Relaxed structures from a DFT study of these cases:
- Pt in place of one Ti atom 1.3 Å below the Al-terminated γ-TiAl(110) surface; indices of the four-atom cell
- Pt in place of one Ti atom 4.2 Å below the Al-terminated γ-TiAl(110) surface; indices of the four-atom cell

They can include metastable forms, forms that only their symmetry keeps from distorting, and reference structures, such as a clean host or a free molecule. Many lattices were held, and may come from another functional. Learned potentials proposed many of the starting structures, and made any amorphous part.

A slab (30 Al, 1 Pt and 23 Ti atoms), relaxed in rev-vdW-DF2 with the first 18 atoms held:
54
Lattice="8.5959 0 0 -2.7507 7.9604 0 0 0 24.7" pbc="T T F"
Al 4.298 0 5.5
Al -0.459 1.327 5.5
Al 3.381 2.654 5.5
Al -1.375 3.98 5.5
Al 2.464 5.307 5.5
Al -2.292 6.634 5.5
Ti 1.92 0.663 6.904
Ti 5.759 1.99 6.904
Ti 1.003 3.317 6.904
Ti 4.842 4.644 6.904
Ti 0.086 5.97 6.904
Ti 3.925 7.297 6.904
Al 4.298 0 8.307
Al -0.459 1.327 8.307
Al 3.381 2.654 8.307
Al -1.375 3.98 8.307
Al 2.464 5.307 8.307
Al -2.292 6.634 8.307
Ti 1.922 0.662 9.715
Ti 5.768 1.993 9.741
Ti 4.834 4.64 9.741
Ti 0.083 5.971 9.715
Ti 3.926 7.297 9.721
Ti 1.003 3.317 9.759
Al 4.309 0.009 11.104
Al -0.458 1.338 11.125
Al 3.378 2.654 11.131
Al -1.372 3.979 11.131
Al 2.464 5.296 11.124
Al 6.293 6.624 11.104
Ti 1.911 0.649 12.455
Ti 5.793 2 12.536
Ti 4.809 4.633 12.535
Ti 0.094 5.984 12.455
Ti 3.925 7.297 12.479
Ti 1.003 3.317 12.621
Al 8.129 1.329 13.936
Al 3.368 2.661 13.935
Al -1.363 3.972 13.935
Al 2.473 5.305 13.936
Al 6.298 6.638 13.892
Al 1.553 7.956 13.893
Ti 1.931 0.659 15.231
Ti 0.074 5.974 15.231
Ti 3.925 7.296 15.347
Ti 5.63 1.975 15.402
Ti 4.971 4.659 15.402
Pt 1.003 3.316 15.492
Al -0.438 1.379 16.61
Al 3.299 2.703 16.628
Al -1.294 3.929 16.628
Al 2.442 5.254 16.611
Al -2.197 6.696 16.627
Al 1.452 7.897 16.627

A slab (30 Al, 1 Pt and 23 Ti atoms), relaxed in rev-vdW-DF2 with the first 18 atoms held:
54
Lattice="8.5959 0 0 -2.7507 7.9604 0 0 0 24.7" pbc="T T F"
Al 4.298 0 5.5
Al -0.459 1.327 5.5
Al 3.381 2.654 5.5
Al -1.375 3.98 5.5
Al 2.464 5.307 5.5
Al -2.292 6.634 5.5
Ti 1.92 0.663 6.904
Ti 5.759 1.99 6.904
Ti 1.003 3.317 6.904
Ti 4.842 4.644 6.904
Ti 0.086 5.97 6.904
Ti 3.925 7.297 6.904
Al 4.298 0 8.307
Al -0.459 1.327 8.307
Al 3.381 2.654 8.307
Al -1.375 3.98 8.307
Al 2.464 5.307 8.307
Al -2.292 6.634 8.307
Ti 5.76 1.99 9.736
Ti 4.854 4.659 9.7
Ti 0.086 5.97 9.716
Ti 3.914 7.28 9.7
Ti 1.97 0.676 9.753
Ti 0.953 3.303 9.753
Al 4.317 0.025 11.139
Al 8.097 1.338 11.126
Al 3.422 2.638 11.125
Al 7.203 3.952 11.138
Al 2.478 5.316 11.105
Al 6.291 6.62 11.105
Ti 1.807 0.646 12.494
Ti 1.117 3.326 12.494
Ti 4.828 4.625 12.49
Ti 0.087 5.967 12.497
Ti 3.942 7.308 12.491
Pt 5.765 1.987 12.604
Al 4.324 0.016 13.891
Al 8.1 1.332 13.9
Al 3.423 2.636 13.898
Al 7.198 3.953 13.892
Al 2.487 5.318 13.92
Al 6.284 6.611 13.921
Ti 1.969 0.663 15.279
Ti 0.958 3.303 15.28
Ti 0.087 5.963 15.328
Ti 5.762 1.983 15.386
Ti 4.848 4.664 15.393
Ti 3.924 7.263 15.393
Al -0.439 1.315 16.63
Al 3.366 2.652 16.629
Al -1.356 3.976 16.642
Al 1.532 7.95 16.642
Al 2.431 5.276 16.652
Al -2.255 6.652 16.653
